Relaxed structures: C2/c Pd5B2(201) on R3c ZnSnO3(11-20)

2 cells of Pd5B2(201) on 2 of ZnSnO3(11-20), with [11-2] along [1-100]; the film is strained by +0.3% and −4.3% in the plane and +2.9% along its normal. The learned potential PET-MAD placed the film on the substrate, for up to three pairs of terminations. DFT then relaxed up to 6 Å on each side of the interface, with the rest of the substrate held and the rest of the film rigid, and the same atoms of each slab alone.

The interface (24 B, 84 O, 60 Pd, 28 Sn and 28 Zn atoms), relaxed in r2SCAN+rVV10:
224
Lattice="-4.9836 7.6424 0 -6.1518 -7.6424 0 0 0 44.8" pbc="T T F"
O -7.378 -2.747 7.217
O -6.794 4.895 7.217
O -5.483 -5.591 7.525
O -4.899 2.051 7.525
O -9.091 -0.211 7.592
O -3.524 -0.211 7.592
Zn -6.304 -3.982 8.096
Zn -5.72 3.661 8.096
Zn -11.042 0.101 8.229
Zn -5.474 0.101 8.229
Sn -8.802 -2.081 8.342
Sn -3.234 -2.081 8.342
Sn -8.729 1.664 8.418
Sn -3.161 1.664 8.418
O -3.578 -4.064 9.042
O -5.183 -1.752 9.025
O -2.993 3.578 9.042
O -4.599 5.89 9.025
O -6.961 0.985 9.214
O -1.393 0.985 9.214
O -9.741 0.929 10.03
O -4.174 0.929 10.03
O -6.452 -4.088 10.145
O -5.868 3.554 10.145
O -7.958 -1.756 10.152
O -2.39 -1.756 10.152
Sn -6.395 -5.968 10.929
Zn -8.609 -3.798 10.938
Sn -6.05 -2.172 10.862
Sn -5.811 1.674 10.929
Zn -8.025 3.845 10.938
Sn -5.466 5.471 10.862
Zn -8.308 -0.022 10.988
Zn -2.74 -0.022 10.988
O -6.187 -0.266 11.659
O -0.62 -0.266 11.659
O -7.679 2.053 11.762
O -2.111 2.053 11.762
O -4.476 -2.858 11.954
O -3.892 4.785 11.954
O -7.264 -2.858 12.524
O -6.68 4.784 12.524
O -5.484 -5.588 12.717
O -4.9 2.055 12.717
O -8.957 -0.262 12.809
O -3.389 -0.262 12.809
Zn -5.86 -3.822 13.562
Sn -8.877 -2.158 13.562
Sn -3.309 -2.158 13.562
Zn -5.568 0 13.562
Zn -0.001 0 13.562
Sn -8.585 1.663 13.562
Sn -3.017 1.663 13.562
Zn -5.276 3.821 13.562
O -3.681 -4.083 14.314
O -3.097 3.559 14.314
O -5.192 -1.766 14.406
O -4.608 5.876 14.406
O -6.972 0.963 14.598
O -1.404 0.963 14.598
O -9.756 0.963 15.158
O -4.188 0.963 15.158
O -6.465 -4.083 15.443
O -7.976 -1.766 15.351
O -2.408 -1.766 15.351
O -5.881 3.559 15.443
Sn -6.385 -5.979 16.195
Zn -3.076 -3.822 16.195
Sn -6.093 -2.158 16.195
Zn -8.352 0 16.195
Zn -2.784 0 16.195
Sn -5.801 1.663 16.195
Zn -2.493 3.821 16.195
Sn -5.509 5.485 16.195
O -6.173 -0.262 16.948
O -0.605 -0.262 16.948
O -7.684 2.055 17.04
O -2.116 2.055 17.04
O -4.48 -2.858 17.232
O -3.896 4.784 17.232
O -7.264 -2.858 17.792
O -6.68 4.784 17.792
O -5.484 -5.588 17.985
O -4.9 2.055 17.985
O -8.957 -0.262 18.077
O -3.389 -0.262 18.077
Zn -5.86 -3.822 18.829
Sn -8.877 -2.158 18.829
Sn -3.309 -2.158 18.829
Zn -5.568 0 18.829
Zn -0.001 0 18.829
Sn -8.585 1.663 18.829
Sn -3.017 1.663 18.829
Zn -5.276 3.821 18.829
O -3.681 -4.083 19.582
O -3.097 3.559 19.582
O -5.192 -1.766 19.673
O -4.608 5.876 19.673
O -1.408 0.977 19.847
O -6.98 0.947 19.852
O -9.773 0.958 20.424
O -4.193 0.969 20.438
O -7.936 -1.81 20.611
O -2.4 -1.772 20.606
O -6.422 -4.088 20.719
O -5.882 3.556 20.695
Sn -6.418 -5.97 21.433
Zn -8.334 -0.042 21.38
Sn -5.83 1.671 21.433
Sn -5.485 5.48 21.447
Zn -8.643 -3.773 21.47
Zn -3.071 -3.8 21.478
Sn -6.019 -2.198 21.512
Zn -2.813 -0.037 21.459
O -0.679 -0.238 22.148
O -6.192 -0.275 22.19
O -7.721 2.022 22.261
O -2.152 2.08 22.322
O -3.863 4.846 22.503
O -4.391 -2.848 22.574
O -6.589 4.82 23.034
O -7.247 -2.91 23.064
O -8.963 -0.258 23.247
O -5.569 -5.639 23.323
O -3.491 -0.253 23.33
O -5.054 2.07 23.29
Zn -6.15 -7.624 23.949
Zn -5.496 0.028 23.989
Sn -8.591 1.601 24.042
Sn -3.157 1.722 24.054
Sn -3.158 -2.159 24.206
Sn -8.834 -2.125 24.161
Zn -5.211 3.983 24.205
Zn -6.171 -4.04 24.328
O -5.344 -1.807 24.827
O -8.102 3.443 24.756
O -3.191 3.598 24.805
O -4.632 6.029 24.893
O -1.469 0.905 25.031
O -6.951 0.686 25.199
B -5.768 -2.204 26.033
B -2.066 0.315 26.139
Pd -9.391 -0.439 26.311
Pd -6.524 3.288 26.322
Pd -4.32 -4.996 26.444
Pd -7.505 -3.203 26.383
B -7.422 0.205 26.378
Pd -4.175 0.744 26.392
Pd -6.283 6.01 26.377
B -4.707 2.856 26.905
Pd -6.707 -5.973 27.013
Pd -3.829 -2.12 27.024
Pd -6.237 -0.991 27.714
Pd -2.958 2.656 27.907
B -5.093 -5.885 28.261
B -1.988 -2.202 28.303
Pd -8.161 0.852 28.325
Pd -5.608 -3.756 28.439
Pd -2.414 -0.081 28.368
Pd -5.072 4.52 28.39
Pd -8.757 -1.944 28.5
Pd -5.619 1.806 28.496
B -7.73 -3.692 28.809
B -4.64 -0.007 28.78
Pd -7.796 3.643 28.94
Pd -10.832 -0.167 28.953
Pd -7.175 -5.493 29.903
Pd -4.11 -1.709 29.876
B -4.2 5.66 30.104
B -7.323 1.821 30.166
Pd -6.292 0.017 30.441
Pd -3.768 1.107 30.402
Pd -9.474 2.029 30.39
Pd -3.239 3.823 30.448
Pd -6.382 5.832 30.393
Pd -6.912 -2.632 30.455
B -5.012 -3.465 30.618
B -1.859 0.333 30.563
Pd -8.918 -0.694 31
Pd -5.838 3.086 30.987
Pd -3.26 -3.603 31.876
Pd -0.184 0.218 31.876
B -7.201 -0.76 32.35
B -4.126 3.061 32.35
Pd -5.863 -4.404 32.386
Pd -2.787 -0.583 32.386
Pd -7.638 1.342 32.369
Pd -4.562 5.163 32.369
Pd -5.298 -1.636 32.487
Pd -2.222 2.186 32.487
B -9.795 1.438 32.719
B -6.719 5.259 32.719
Pd -7.977 -2.636 32.903
Pd -4.901 1.185 32.903
Pd -9.3 -0.386 33.827
Pd -6.224 3.436 33.827
B -7.46 -4.385 34.131
B -4.384 -0.564 34.131
Pd -6.438 -6.219 34.435
Pd -3.362 -2.398 34.435
Pd -8.967 2.542 34.367
Pd -5.891 6.363 34.367
Pd -6.598 -0.218 34.463
Pd -3.522 3.603 34.463
Pd -6.005 -3.044 34.876
Pd -2.929 0.777 34.876
B -7.155 1.969 35.084
B -4.079 5.79 35.084
Pd -8.406 -2.053 36.054
Pd -5.33 1.769 36.054
Pd -7.723 -4.738 36.293
Pd -4.647 -0.916 36.293
B -4.416 -3.176 36.361
B -1.34 0.645 36.361
Pd -10.586 -0.229 36.525
Pd -7.511 3.592 36.525
B -6.709 -0.927 36.55
Pd -7.96 0.73 36.581
B -3.634 2.894 36.55
Pd -4.884 4.551 36.581
Pd -5.1 -5.091 36.839
Pd -2.024 -1.27 36.839
Pd -6.189 -2.669 37.586
Pd -3.113 1.152 37.586

The strained slab of C2/c Pd5B2(201) alone (24 B and 60 Pd atoms), relaxed in r2SCAN+rVV10:
84
Lattice="-4.9836 7.6424 0 -6.1518 -7.6424 0 0 0 25.6" pbc="T T F"
Pd -4.195 -4.856 7.21
Pd -1.13 -1.027 7.205
Pd -9.679 -0.128 7.316
Pd -6.599 3.699 7.311
B -5.357 -3.147 7.4
Pd -7.377 -3.031 7.362
B -2.282 0.691 7.409
Pd -4.303 0.787 7.365
Pd -6.754 -5.836 7.61
Pd -3.687 -2.02 7.617
B -7.854 -0.835 7.762
B -4.779 2.986 7.762
Pd -6.024 -1.096 8.62
Pd -2.944 2.725 8.613
B -4.988 -6.128 8.769
B -1.911 -2.305 8.764
Pd -8.032 0.924 9.168
Pd -4.957 4.747 9.166
Pd -5.555 -3.95 9.319
Pd -2.478 -0.13 9.321
Pd -8.686 -1.801 9.389
Pd -5.61 2.022 9.389
B -7.742 -3.664 9.618
B -4.666 0.158 9.618
Pd -10.89 -0.062 9.857
Pd -7.812 3.761 9.856
Pd -7.26 -5.479 10.759
Pd -4.184 -1.657 10.76
B -7.332 1.911 11.024
B -4.257 5.732 11.025
Pd -6.86 -2.632 11.264
Pd -6.303 0.083 11.261
Pd -3.785 1.19 11.264
Pd -9.475 2.013 11.255
Pd -3.228 3.903 11.26
Pd -6.399 5.833 11.257
B -4.955 -3.49 11.446
B -1.879 0.331 11.446
Pd -8.901 -0.677 11.87
Pd -5.825 3.144 11.871
Pd -3.255 -3.57 12.733
Pd -0.179 0.252 12.733
Pd -5.858 -4.37 13.244
B -7.197 -0.726 13.207
Pd -2.783 -0.549 13.244
Pd -7.634 1.376 13.226
B -4.121 3.095 13.207
Pd -4.558 5.197 13.226
Pd -5.294 -1.602 13.344
Pd -2.218 2.219 13.344
B -9.791 1.472 13.577
B -6.715 5.293 13.577
Pd -7.972 -2.602 13.761
Pd -4.896 1.219 13.761
Pd -9.296 -0.352 14.685
Pd -6.22 3.469 14.685
B -7.455 -4.351 14.989
B -4.379 -0.53 14.989
Pd -8.963 2.576 15.224
Pd -5.887 6.397 15.224
Pd -6.434 -6.185 15.292
Pd -3.358 -2.364 15.292
Pd -6.593 -0.184 15.32
Pd -3.517 3.637 15.32
Pd -6 -3.01 15.734
Pd -2.924 0.811 15.734
B -7.151 2.003 15.941
B -4.075 5.824 15.941
Pd -8.402 -2.019 16.911
Pd -5.326 1.802 16.911
Pd -7.718 -4.704 17.15
B -4.412 -3.142 17.219
Pd -4.643 -0.883 17.15
B -1.336 0.679 17.219
B -6.705 -0.893 17.408
Pd -10.582 -0.195 17.383
Pd -7.955 0.764 17.438
B -3.629 2.928 17.408
Pd -7.506 3.626 17.383
Pd -4.88 4.585 17.438
Pd -5.096 -5.057 17.696
Pd -2.02 -1.236 17.696
Pd -6.185 -2.636 18.444
Pd -3.109 1.186 18.444

The interface (24 B, 84 O, 60 Pd, 28 Sn and 28 Zn atoms), relaxed in r2SCAN+rVV10:
224
Lattice="-4.9836 7.6424 0 -6.1518 -7.6424 0 0 0 43.2" pbc="T T F"
O -7.378 -2.747 6.553
O -6.794 4.895 6.553
O -5.483 -5.591 6.861
O -9.091 -0.211 6.928
O -3.524 -0.211 6.928
O -4.899 2.051 6.861
Zn -6.304 -3.982 7.431
Zn -5.72 3.661 7.431
Zn -11.042 0.101 7.564
Zn -5.474 0.101 7.564
Sn -8.802 -2.081 7.678
Sn -3.234 -2.081 7.678
Sn -8.729 1.664 7.754
Sn -3.161 1.664 7.754
O -3.578 -4.064 8.378
O -5.183 -1.752 8.361
O -2.993 3.578 8.378
O -4.599 5.89 8.361
O -6.961 0.985 8.55
O -1.393 0.985 8.55
O -9.741 0.929 9.366
O -4.174 0.929 9.366
O -6.452 -4.088 9.481
O -7.958 -1.756 9.488
O -2.39 -1.756 9.488
O -5.868 3.554 9.481
Sn -6.05 -2.172 10.198
Sn -5.466 5.471 10.198
Sn -6.395 -5.968 10.265
Zn -8.609 -3.798 10.273
Zn -8.308 -0.022 10.324
Zn -2.74 -0.022 10.324
Sn -5.811 1.674 10.265
Zn -8.025 3.845 10.273
O -6.187 -0.266 10.995
O -0.62 -0.266 10.995
O -7.679 2.053 11.098
O -2.111 2.053 11.098
O -4.476 -2.858 11.29
O -3.892 4.785 11.29
O -7.264 -2.858 11.86
O -6.68 4.784 11.86
O -5.484 -5.588 12.053
O -8.957 -0.262 12.145
O -3.389 -0.262 12.145
O -4.9 2.055 12.053
Zn -5.86 -3.822 12.897
Sn -8.877 -2.158 12.897
Sn -3.309 -2.158 12.897
Zn -5.568 0 12.897
Zn -0.001 0 12.897
Sn -8.585 1.663 12.897
Sn -3.017 1.663 12.897
Zn -5.276 3.821 12.897
O -3.681 -4.083 13.65
O -3.097 3.559 13.65
O -5.192 -1.766 13.742
O -4.608 5.876 13.742
O -6.972 0.963 13.935
O -1.404 0.963 13.935
O -9.756 0.963 14.494
O -4.188 0.963 14.494
O -7.976 -1.766 14.687
O -2.408 -1.766 14.687
O -6.465 -4.083 14.779
O -5.881 3.559 14.779
Sn -6.385 -5.979 15.531
Zn -3.076 -3.822 15.531
Sn -6.093 -2.158 15.531
Zn -8.352 0 15.531
Zn -2.784 0 15.531
Sn -5.801 1.663 15.531
Zn -2.493 3.821 15.531
Sn -5.509 5.485 15.531
O -6.173 -0.262 16.284
O -0.605 -0.262 16.284
O -7.684 2.055 16.375
O -2.116 2.055 16.375
O -4.48 -2.858 16.568
O -3.896 4.784 16.568
O -7.264 -2.858 17.128
O -6.68 4.784 17.128
O -5.484 -5.588 17.321
O -4.9 2.055 17.321
O -8.957 -0.262 17.413
O -3.389 -0.262 17.413
Zn -5.86 -3.822 18.165
Sn -8.877 -2.158 18.165
Sn -3.309 -2.158 18.165
Zn -5.568 0 18.165
Zn -0.001 0 18.165
Sn -8.585 1.663 18.165
Sn -3.017 1.663 18.165
Zn -5.276 3.821 18.165
O -3.681 -4.083 18.918
O -3.097 3.559 18.918
O -5.192 -1.766 19.009
O -4.608 5.876 19.009
O -6.974 0.968 19.233
O -1.404 0.978 19.16
O -4.192 0.947 19.796
O -9.767 0.974 19.78
O -7.936 -1.734 19.892
O -6.474 -4.075 20.022
O -2.427 -1.755 19.951
O -5.899 3.529 20.029
Zn -8.375 -0.056 20.741
Sn -5.518 5.428 20.746
Sn -6.46 -5.97 20.756
Zn -3.098 -3.747 20.79
Sn -6.049 -2.157 20.793
Sn -5.795 1.663 20.847
Zn -2.514 3.819 20.849
Zn -2.836 -0.013 20.914
O -0.672 -0.288 21.431
O -6.246 -0.239 21.612
O -2.174 1.991 21.704
O -7.698 2.147 21.665
O -4.409 -2.792 21.864
O -3.905 4.785 21.852
O -7.333 -2.779 22.219
O -6.68 4.846 22.406
O -5.56 -5.411 22.468
O -9.116 -0.241 22.683
O -4.936 2.093 22.685
O -3.512 -0.219 22.832
Sn -8.803 1.661 23.231
Zn -4.952 7.057 23.17
Zn -5.242 3.911 23.365
Zn -6.183 -3.827 23.5
Zn -5.601 -0.151 23.478
Sn -8.656 -2.155 23.649
Sn -3.314 -2.114 23.607
Sn -2.985 1.697 23.634
O -8.089 -4.163 24.186
O -5.375 -2.058 24.192
O -1.056 0.546 24.269
O -4.474 5.516 24.258
O -7.196 1.263 24.41
O -4.779 -5.015 24.82
B -1.189 0.051 25.506
B -7.158 0.83 25.706
Pd -4.67 2.835 25.739
Pd -7.705 -1.22 25.916
B -4.471 -4.531 26.038
Pd -2.398 -1.668 26.072
Pd -5.235 0.135 26.141
Pd -7.337 3.164 26.336
Pd -4.418 6.558 26.267
Pd -7.973 -3.904 26.357
Pd -5.17 -2.53 26.375
Pd -2.74 1.045 26.467
B -3.727 4.278 26.816
Pd -6.113 -5.999 26.858
Pd -8.472 0.84 27.53
Pd -5.518 4.622 27.834
Pd -4.288 -4.183 28.227
B -10.176 -0.316 28.209
B -1.595 1.854 28.178
Pd -9.014 -2.102 28.282
B -4.611 -2.061 28.292
Pd -1.25 -0.326 28.26
Pd -5.933 1.677 28.254
Pd -6.516 -1.065 28.383
Pd -3.46 2.812 28.452
B -7.104 3.363 28.459
Pd -3.903 -0.174 28.76
Pd -6.918 -3.973 28.861
Pd -2.603 -2.486 29.619
Pd -5.617 -6.373 29.677
B -7.421 -2.157 30.02
B -4.406 1.638 30.023
Pd -7.885 2.309 30.202
Pd -4.792 6.135 30.186
Pd -5.244 -2.419 30.328
Pd -8.468 -0.362 30.31
Pd -2.173 1.394 30.293
B -4.798 -4.573 30.449
B -1.695 -0.738 30.434
Pd -5.436 3.43 30.366
Pd -5.84 0.347 30.819
Pd -2.762 4.197 30.837
Pd -6.506 -4.451 31.717
Pd -3.43 -0.63 31.717
Pd -7.089 -1.736 32.216
B -7.543 0.368 32.169
Pd -4.013 2.085 32.216
B -4.468 4.19 32.169
Pd -3.91 -3.629 32.269
Pd -0.835 0.193 32.269
Pd -9.452 1.255 32.322
Pd -6.376 5.076 32.322
B -4.954 -1.819 32.569
B -1.878 2.002 32.569
Pd -9.868 -1.585 32.731
Pd -6.792 2.236 32.731
Pd -8.515 -3.795 33.709
Pd -5.439 0.026 33.709
B -10.335 0.208 33.972
B -7.259 4.029 33.972
Pd -5.755 -2.894 34.244
Pd -2.679 0.927 34.244
Pd -6.335 -5.609 34.283
Pd -3.259 -1.788 34.283
Pd -8.179 -0.195 34.254
Pd -5.103 3.626 34.254
Pd -8.524 2.669 34.896
Pd -5.449 6.49 34.896
B -7.606 -2.34 34.963
B -4.53 1.481 34.963
B -5.356 -4.683 35.957
B -2.28 -0.862 35.957
Pd -9.308 -1.975 36.129
B -7.866 0.673 36.119
Pd -6.232 1.846 36.129
B -4.79 4.495 36.119
Pd -9.894 0.801 36.25
Pd -6.818 4.622 36.25
Pd -6.677 -1.018 36.339
Pd -3.602 2.803 36.339
Pd -7.199 -3.897 36.401
Pd -4.123 -0.076 36.401
Pd -4.534 -2.956 36.654
Pd -1.458 0.866 36.654

The strained slab of C2/c Pd5B2(201) alone (24 B and 60 Pd atoms), relaxed in r2SCAN+rVV10:
84
Lattice="-4.9836 7.6424 0 -6.1518 -7.6424 0 0 0 24" pbc="T T F"
Pd -7.784 -1.138 6.64
Pd -4.71 2.662 6.65
Pd -8.192 -4.082 6.945
B -4.497 -4.656 7.041
Pd -5.695 -3.009 7.036
Pd -5.1 -0.234 6.976
Pd -2.554 0.761 6.978
Pd -7.457 2.741 7.013
Pd -4.37 6.583 7.024
B -1.425 -0.963 7.11
B -6.933 0.593 7.269
B -3.864 4.406 7.277
Pd -6.039 -5.926 7.415
Pd -3.041 -2.147 7.384
Pd -5.635 4.647 8.422
Pd -8.673 0.804 8.471
B -1.691 1.966 8.532
B -4.764 -1.88 8.632
Pd -4.226 -4.052 9.03
Pd -9.07 -2.276 8.958
Pd -1.148 -0.199 9.031
Pd -5.987 1.557 8.966
Pd -6.62 -1.146 9.115
Pd -3.533 2.666 9.105
B -10.119 -0.481 9.262
B -7.04 3.341 9.273
Pd -6.938 -4.072 9.577
Pd -3.848 -0.235 9.567
Pd -5.591 -6.33 10.488
Pd -2.52 -2.503 10.473
B -7.394 -2.25 10.79
B -4.313 1.577 10.792
Pd -7.881 2.256 10.931
Pd -4.811 6.081 10.924
Pd -5.228 -2.398 11.025
Pd -8.497 -0.455 11.047
Pd -2.153 1.432 11.038
Pd -5.418 3.375 11.036
B -4.778 -4.528 11.203
B -1.704 -0.695 11.191
Pd -5.857 0.343 11.535
Pd -2.786 4.163 11.536
Pd -6.505 -4.449 12.453
Pd -3.43 -0.628 12.453
B -7.543 0.37 12.905
B -4.467 4.191 12.905
Pd -3.91 -3.627 13.006
Pd -7.089 -1.735 12.953
Pd -0.834 0.194 13.006
Pd -4.013 2.086 12.953
Pd -9.452 1.257 13.059
Pd -6.376 5.078 13.059
B -4.954 -1.818 13.306
B -1.878 2.003 13.306
Pd -9.868 -1.583 13.467
Pd -6.792 2.238 13.467
Pd -8.515 -3.793 14.446
Pd -5.439 0.028 14.446
B -10.335 0.21 14.709
B -7.259 4.031 14.709
Pd -6.335 -5.608 15.02
Pd -5.755 -2.893 14.98
Pd -3.259 -1.786 15.02
Pd -8.178 -0.193 14.99
Pd -2.679 0.929 14.98
Pd -5.103 3.628 14.99
Pd -8.524 2.671 15.633
Pd -5.449 6.492 15.633
B -7.605 -2.339 15.7
B -4.53 1.482 15.7
B -5.356 -4.682 16.693
B -2.28 -0.861 16.693
Pd -9.308 -1.973 16.865
B -7.866 0.675 16.856
Pd -6.232 1.848 16.865
B -4.79 4.496 16.856
Pd -9.893 0.802 16.986
Pd -6.818 4.624 16.986
Pd -7.199 -3.895 17.137
Pd -6.677 -1.016 17.075
Pd -4.123 -0.074 17.137
Pd -3.601 2.805 17.075
Pd -4.534 -2.954 17.391
Pd -1.458 0.867 17.391

The interface (24 B, 84 O, 60 Pd, 28 Sn and 28 Zn atoms), relaxed in r2SCAN+rVV10:
224
Lattice="-4.9836 7.6424 0 -6.1518 -7.6424 0 0 0 43.2" pbc="T T F"
O -7.378 -2.747 6.532
O -6.794 4.895 6.532
O -5.483 -5.591 6.84
O -4.899 2.051 6.84
O -9.091 -0.211 6.907
O -3.524 -0.211 6.907
Zn -6.304 -3.982 7.411
Zn -5.72 3.661 7.411
Zn -11.042 0.101 7.543
Zn -5.474 0.101 7.543
Sn -8.802 -2.081 7.657
Sn -3.234 -2.081 7.657
Sn -8.729 1.664 7.733
Sn -3.161 1.664 7.733
O -5.183 -1.752 8.34
O -4.599 5.89 8.34
O -3.578 -4.064 8.357
O -2.993 3.578 8.357
O -6.961 0.985 8.529
O -1.393 0.985 8.529
O -9.741 0.929 9.345
O -4.174 0.929 9.345
O -6.452 -4.088 9.46
O -7.958 -1.756 9.467
O -2.39 -1.756 9.467
O -5.868 3.554 9.46
Sn -6.395 -5.968 10.244
Sn -6.05 -2.172 10.177
Sn -5.811 1.674 10.244
Sn -5.466 5.471 10.177
Zn -8.609 -3.798 10.253
Zn -8.308 -0.022 10.303
Zn -2.74 -0.022 10.303
Zn -8.025 3.845 10.253
O -6.187 -0.266 10.974
O -0.62 -0.266 10.974
O -7.679 2.053 11.077
O -2.111 2.053 11.077
O -4.476 -2.858 11.269
O -3.892 4.785 11.269
O -7.264 -2.858 11.84
O -6.68 4.784 11.84
O -5.484 -5.588 12.032
O -4.9 2.055 12.032
O -8.957 -0.262 12.124
O -3.389 -0.262 12.124
Zn -5.86 -3.822 12.877
Sn -8.877 -2.158 12.877
Sn -3.309 -2.158 12.877
Zn -5.568 0 12.877
Zn -0.001 0 12.877
Sn -8.585 1.663 12.877
Sn -3.017 1.663 12.877
Zn -5.276 3.821 12.877
O -3.681 -4.083 13.629
O -3.097 3.559 13.629
O -5.192 -1.766 13.721
O -4.608 5.876 13.721
O -6.972 0.963 13.914
O -1.404 0.963 13.914
O -9.756 0.963 14.473
O -4.188 0.963 14.473
O -7.976 -1.766 14.666
O -2.408 -1.766 14.666
O -6.465 -4.083 14.758
O -5.881 3.559 14.758
Sn -6.385 -5.979 15.51
Zn -3.076 -3.822 15.51
Sn -6.093 -2.158 15.51
Zn -8.352 0 15.51
Zn -2.784 0 15.51
Sn -5.801 1.663 15.51
Zn -2.493 3.821 15.51
Sn -5.509 5.485 15.51
O -6.173 -0.262 16.263
O -0.605 -0.262 16.263
O -7.684 2.055 16.355
O -2.116 2.055 16.355
O -4.48 -2.858 16.547
O -3.896 4.784 16.547
O -7.264 -2.858 17.107
O -6.68 4.784 17.107
O -5.484 -5.588 17.3
O -4.9 2.055 17.3
O -8.957 -0.262 17.392
O -3.389 -0.262 17.392
Zn -5.86 -3.822 18.144
Sn -8.877 -2.158 18.144
Sn -3.309 -2.158 18.144
Zn -5.568 0 18.144
Zn -0.001 0 18.144
Sn -8.585 1.663 18.144
Sn -3.017 1.663 18.144
Zn -5.276 3.821 18.144
O -3.681 -4.083 18.897
O -3.097 3.559 18.897
O -5.192 -1.766 18.988
O -4.608 5.876 18.988
O -6.976 0.955 19.156
O -1.402 0.954 19.162
O -4.198 0.946 19.73
O -9.76 0.946 19.756
O -7.986 -1.799 19.943
O -2.404 -1.771 19.931
O -6.43 -4.085 20.02
O -5.843 3.572 20.015
Sn -5.824 1.672 20.73
Sn -6.411 -5.976 20.757
Zn -8.679 -3.725 20.803
Zn -3.084 -3.74 20.778
Sn -6.09 -2.18 20.786
Zn -8.383 -0.06 20.789
Zn -2.819 -0.034 20.769
Sn -5.489 5.506 20.788
O -6.225 -0.258 21.485
O -7.715 2.092 21.541
O -2.152 2.105 21.523
O -0.676 -0.239 21.551
O -4.471 -2.8 21.848
O -3.892 4.858 21.892
O -6.692 4.743 22.328
O -7.289 -2.863 22.419
O -4.923 2.049 22.515
O -5.601 -5.6 22.61
O -8.896 -0.247 22.703
O -3.463 -0.224 22.681
Zn -5.551 -0.116 23.308
Sn -8.629 1.703 23.265
Sn -3.023 1.719 23.274
Zn -5.206 3.878 23.326
Zn -5.841 -3.686 23.465
Sn -3.261 -2.146 23.534
Zn -0.137 0.097 23.476
Sn -8.877 -2.14 23.663
O -3.832 -4.111 24.138
O -6.746 1.227 24.226
O -3.404 3.466 24.218
O -5.159 -1.732 24.297
O -4.67 6.036 24.294
O -1.541 1.089 24.441
Pd -6.408 5.142 25.36
B -6.559 1.579 25.494
Pd -9.496 1.119 25.662
Pd -5.368 -3.998 26.041
Pd -2.476 -0.165 26.038
Pd -7.613 -2.28 26.074
Pd -1.82 2.575 26.227
Pd -4.654 1.485 26.346
B -8.805 -0.682 26.439
Pd -5.015 -1.28 26.49
Pd -7.633 3.11 26.55
Pd -4.703 6.74 26.659
B -3.028 -2.025 26.779
Pd -4.173 4.059 26.943
B -6.123 -5.621 26.999
Pd -7.207 0.49 27.174
B -8.441 -3.576 27.642
B -5.261 0.283 28.042
Pd -6.433 5.2 28.145
Pd -9.523 1.531 28.27
Pd -8.857 -1.532 28.43
Pd -0.995 0.746 28.41
Pd -6.615 -4.07 28.501
Pd -4.057 -3.108 28.464
Pd -3.431 -0.416 28.601
Pd -5.755 2.471 28.575
B -7.872 2.773 28.709
B -4.93 6.558 28.785
Pd -6.213 -1.293 29.136
Pd -3.059 2.537 29.067
Pd -4.424 4.793 30.027
Pd -7.493 1.038 30.084
B -5.745 -3.078 30.287
B -2.64 0.748 30.266
Pd -10.142 -0.055 30.434
B -8.244 -0.891 30.547
Pd -7.138 3.834 30.482
Pd -4.66 -4.832 30.625
Pd -7.864 -2.988 30.622
Pd -1.541 -1.012 30.594
Pd -4.757 0.851 30.571
B -5.265 2.951 30.667
Pd -7.221 -5.728 31.049
Pd -4.157 -1.883 31.072
Pd -6.563 -0.907 31.917
Pd -3.487 2.914 31.917
B -5.564 -5.717 32.434
B -2.488 -1.896 32.434
Pd -8.613 1.068 32.531
Pd -5.537 4.889 32.531
Pd -6.056 -3.6 32.565
Pd -9.119 -1.702 32.602
Pd -2.981 0.222 32.565
Pd -6.043 2.119 32.602
B -8.162 -3.555 32.898
B -5.086 0.266 32.898
Pd -3.213 -3.771 33.022
Pd -0.138 0.05 33.022
Pd -4.597 -1.602 33.995
Pd -1.521 2.22 33.995
B -7.724 2.05 34.204
B -4.649 5.871 34.204
Pd -6.839 0.141 34.4
Pd -3.763 3.962 34.4
Pd -4.901 -5.211 34.512
Pd -1.825 -1.389 34.512
Pd -7.488 -2.58 34.773
Pd -4.412 1.242 34.773
B -5.524 -3.066 35.248
Pd -9.543 -0.462 35.235
B -2.448 0.756 35.248
Pd -6.467 3.36 35.235
B -7.696 -0.76 36.051
B -4.62 3.061 36.051
B -5.143 -6.145 36.366
Pd -3.779 -3.417 36.376
B -2.067 -2.324 36.366
Pd -0.703 0.405 36.376
Pd -8.081 1.418 36.445
Pd -5.005 5.239 36.445
Pd -5.87 -1.436 36.593
Pd -2.794 2.385 36.593
Pd -6.321 -4.453 36.654
Pd -3.245 -0.631 36.654
